Relaxed structures: amorphous Sb22Ge21As19Se38

A learned potential made each cell by melting and quenching, and DFT then relaxed it at 0 K.

A cell of the glass, with its volume free (As19Ge21Sb21Se37), relaxed in r2SCAN+rVV10:
98
Lattice="14.0358 0 0 0 14.0358 0 0 0 14.0358" pbc="T T T"
Se 9.295 7.931 0.13
Sb 1.875 8.511 0.321
Ge 9.384 0.249 0.511
Ge 4.927 1.151 0.561
Sb 2.172 4.546 0.731
Se 4.984 11.365 1.037
Se 8.915 12.076 1.32
Ge 8.858 3.91 1.436
Sb 11.969 10.47 1.433
As 0.537 6.493 1.534
Se 2.659 0.899 1.565
Se 6.467 4.319 1.697
Sb 0.052 12.381 1.729
Sb 12.06 1.83 2.123
Ge 6.75 12.43 2.231
Se 6.414 0.748 2.391
As 9.4 1.736 2.455
Sb 10.117 5.866 2.818
Se 2.949 9.081 2.764
Ge 2.447 2.951 2.931
Se 12.68 8.622 3.121
Sb 5.846 7.334 3.21
Sb 12.081 13.36 3.63
Se 9.084 9.815 3.794
As 1.947 7.229 3.858
As 11.395 3.923 4.125
Sb 1.543 11.617 4.063
Ge 7.097 11.066 4.31
As 13.545 5.073 4.373
Se 3.983 6 4.48
As 4.349 2.725 4.605
As 0.535 2.794 4.569
Sb 7.9 5.811 4.669
Se 4.057 0.308 4.786
Ge 13.712 9.878 4.886
As 5.695 9.259 5.163
Sb 0.21 13.72 5.535
Se 10.373 0.708 5.899
Sb 8.281 8.42 5.854
As 1.136 8.292 6.086
Se 7.679 12.544 6.13
Ge 2.408 2.884 6.232
As 11.95 11.072 6.195
Sb 10.101 3.203 6.504
Se 7.278 2.262 6.629
Se 10.959 7.338 6.704
Sb 13.493 6.339 6.86
Se 3.624 11.758 7.186
Sb 4.874 0.173 7.253
Se 6.069 5.974 7.305
Se 12.738 2.881 7.432
As 1.996 4.937 7.522
As 2.298 0.908 7.692
As 13.493 12.221 7.688
Ge 11.828 0.483 7.925
Ge 11.327 9.421 7.888
Sb 5.134 9.803 7.989
Ge 6.916 3.866 8.22
Ge 7.438 11.285 8.166
Sb 1.113 10.127 8.514
Ge 4.138 5.399 8.58
As 9.146 9.736 9.132
Se 8.909 4.414 9.324
As 12.757 4.201 9.434
Ge 8.089 6.814 9.441
Se 12.994 9.029 9.565
Se 5.028 3.46 9.665
Se 7.055 13.17 9.656
Se 10.304 1.112 9.776
As 1.175 4.271 9.78
Ge 1.815 1.913 9.869
Se 3.776 7.277 9.931
Sb 2.623 12.318 10.048
Se 13.981 0.524 10.535
Se 4.388 10.465 10.644
Se 10.515 6.952 10.92
Sb 12.042 2.211 11.286
As 9.612 10.984 11.27
Ge 6.081 12.012 11.472
Se 6.772 6.499 11.588
Se 3.157 1.732 11.84
Se 0.945 7.078 11.81
Ge 7.386 2.829 12.039
Sb 3.231 5.754 12.043
Se 7.53 10.311 12.263
Ge 10.553 8.915 12.359
Ge 8.866 6.153 12.587
Se 7.914 0.471 12.722
Se 2.379 12.302 12.82
Ge 1.254 0.657 13.091
As 9.452 3.857 13.122
Se 12.762 9.364 13.175
Sb 13.146 5.986 13.336
Ge 4.686 13.002 13.334
Se 0.035 3.523 13.611
As 5.477 3.445 13.741
Se 4.173 7.43 13.804
Se 11.656 0.063 13.91

A cell of the glass, with its volume free (As19Ge21Sb21Se37), relaxed in r2SCAN+rVV10:
98
Lattice="13.9944 0 0 0 13.9944 0 0 0 13.9944" pbc="T T T"
Ge 5.097 3.692 0.108
As 1.643 12.393 0.125
Se 12.168 7.09 0.268
As 10.688 4.514 0.365
Sb 4.597 9.295 0.393
Se 11.787 11.946 0.519
Se 4.586 6.666 0.574
Sb 8.149 7.802 0.858
Se 9.878 2.297 1.077
Se 0.653 9.249 1.067
Se 4.001 1.871 1.466
Sb 1.253 5.913 1.618
Ge 12.011 0.171 1.96
Sb 1.604 2.853 2.047
As 0.959 13.588 2.145
Ge 2.672 9.347 2.257
Sb 5.726 12.867 2.55
Sb 9.402 6.218 2.9
Sb 11.909 7.724 2.852
As 11.27 2.729 2.992
Se 7.469 2.478 3.345
Se 5.842 10.344 3.276
Ge 3.081 12.942 3.329
Se 10.58 12.702 3.373
Se 2.785 7.109 3.464
As 13.396 5.605 3.61
Sb 0.028 11.468 3.698
As 2.546 10.713 4.284
Sb 7.508 7.589 4.636
Sb 5.42 2.682 4.928
Sb 9.423 3.24 4.903
Se 5.189 5.312 4.852
Ge 0.826 7.056 5.034
Se 8.858 9.904 4.979
Se 6.562 13.457 4.979
Se 2.715 0.431 5.195
As 12.909 1.097 5.345
Ge 10.941 13.626 5.506
Ge 0.031 9.325 5.83
Sb 6.267 11.028 5.829
Sb 0.601 13.136 6.032
Se 11.935 7.95 6.185
As 9.046 0.926 6.378
Se 1.867 3.668 6.505
Ge 10.447 9.708 6.757
Se 8.114 6.522 6.919
Ge 6.071 5.28 7.07
As 1.787 5.977 7.125
Se 4.554 8.206 7.055
As 12.041 4.256 7.223
As 11.621 11.816 7.15
Se 6.474 2.937 7.34
Se 3.718 11.873 7.352
Sb 12.886 1.765 7.921
Se 0.888 9.238 8.246
Ge 3.216 9.728 8.247
Se 7.746 12.381 8.224
As 10.323 1.031 8.484
Ge 13.815 5.436 8.526
Ge 2.272 2.415 8.69
Se 10.24 4.669 8.735
As 4.414 6.223 8.673
Se 9.763 9.059 8.94
Ge 10.057 12.598 8.895
Sb 7.305 9.962 9.29
Sb 0.046 12.165 9.597
Ge 4.47 12.404 9.739
Se 4.203 3.549 9.991
Se 12.914 7.071 9.99
Se 0.506 3.657 10.08
Se 2.309 13.539 10.338
Sb 6.496 0.876 10.421
Se 3.982 10.062 10.478
Ge 11.149 5.689 10.713
Sb 6.116 6.908 10.678
Sb 9.19 1.87 10.771
Ge 7.583 4.562 11.217
As 10.192 11.76 11.246
Se 12.967 13.981 11.276
Se 13.668 10.411 11.464
As 9.445 7.195 11.558
Se 1.979 7.454 11.694
As 7.978 10.792 11.744
Se 11.738 3.893 12.219
As 3.377 4.071 12.189
Ge 4.022 6.435 12.239
Ge 6.821 12.918 12.21
Ge 0.775 4.58 12.483
As 10.144 13.916 12.517
Se 6.732 2.555 12.593
Sb 2.94 0.408 12.87
Ge 2.189 9.634 12.905
Ge 13.47 12.305 12.946
As 8.631 5.652 13.246
Se 4.716 12.411 13.233
Sb 10.491 8.884 13.422
Se 0.439 2.354 13.78
Se 8.251 13.556 13.976

A cell of the glass, with its volume free (As19Ge21Sb21Se37), relaxed in r2SCAN+rVV10:
98
Lattice="14.0746 0 0 0 14.0746 0 0 0 14.0746" pbc="T T T"
Se 8.192 0.35 0.315
Ge 8.873 7.771 0.439
Ge 10.318 13.377 0.552
Sb 1.433 8.785 0.819
Se 9.872 3.823 0.936
Sb 8.013 10.245 1.047
Ge 13.143 0.897 1.264
Se 14.005 12.664 1.338
Se 10.363 11.195 1.569
Se 13.44 5.357 1.788
Se 5.133 13.079 1.812
Ge 9.053 5.833 1.888
Se 0.802 2.353 1.974
Ge 12.081 7.283 2.001
Sb 4.121 9.254 1.989
Se 3.185 5.13 2.056
Sb 2.459 13.802 2.161
Ge 1.325 6.604 2.328
Se 11.115 0.671 2.406
Se 5.873 2.588 2.724
Se 13.154 9.237 2.804
Se 6.939 5.876 2.995
As 6.68 10.088 3.284
As 2.867 11.134 3.424
Ge 5.851 0.395 3.611
Se 10.455 6.702 3.627
Sb 4.248 7.163 4.092
Ge 6.971 3.907 4.337
Se 7.951 13.612 4.296
Sb 1.022 2.969 4.624
Se 1.703 6.84 4.715
Se 9.221 3.302 4.783
Sb 11.565 9.963 4.812
Se 13.233 11.909 5.052
Se 4.164 0.293 5.228
Sb 7.621 8.612 5.191
Se 12.688 3.75 5.337
Sb 1.138 10.167 5.275
Sb 4.685 11.622 5.406
Se 0.481 0.67 5.599
Ge 8.663 1.204 5.844
Se 5.152 8.752 6.159
Se 5.834 4.703 6.272
Se 10.77 0.117 6.385
As 12.842 8.132 6.492
Se 8.69 10.76 6.455
Se 2.615 11.409 7.032
Ge 12.826 1.802 7.089
Ge 13.837 5.235 7.117
As 10.672 7.375 7.293
As 5.185 2.689 7.423
As 2.026 3.855 7.529
As 7.42 1.454 7.95
Ge 2.089 0.184 8.14
Ge 9.751 9.495 8.182
Se 2.283 7.859 8.316
Se 5.866 12.392 8.347
Ge 0.038 8.757 8.633
Sb 9.273 3.238 8.723
Sb 9.691 13.155 8.781
As 11.472 11.081 9.014
As 12.561 4.308 9.085
Ge 2.046 5.672 9.179
As 7.67 8.718 9.21
Se 1.399 2.321 9.3
Sb 7.409 5.251 9.54
As 11.116 6.312 9.467
Se 0.253 13.138 9.541
As 5.434 3.506 9.749
Ge 4.141 13.545 9.665
Ge 1.016 10.877 9.842
Ge 6.725 10.851 9.936
Se 11.25 0.587 10.391
As 12.986 7.558 10.515
As 4.022 5.311 10.594
As 0.077 5.391 10.681
Ge 3.278 11.572 10.878
Se 8.879 8.342 11.241
Sb 5.905 0.741 11.284
Sb 9.18 2.04 11.346
Se 5.018 9.942 11.311
Se 8.382 12.08 11.28
Sb 11.261 10.739 11.666
Se 13.867 10.259 12.019
As 7.59 4.879 12.211
Sb 2.665 3.844 12.39
Sb 10.235 4.525 12.47
Ge 11.941 13.459 12.538
As 7.278 7.294 12.677
Se 2.386 7.537 12.832
Ge 0.356 12.526 12.913
Se 12.779 1.672 13.148
As 2.813 12.004 13.247
Sb 6.588 12.723 13.207
Sb 4.563 1.959 13.448
As 2.437 0.37 13.576
Sb 4.143 5.848 13.798
Se 11.191 7.725 13.867
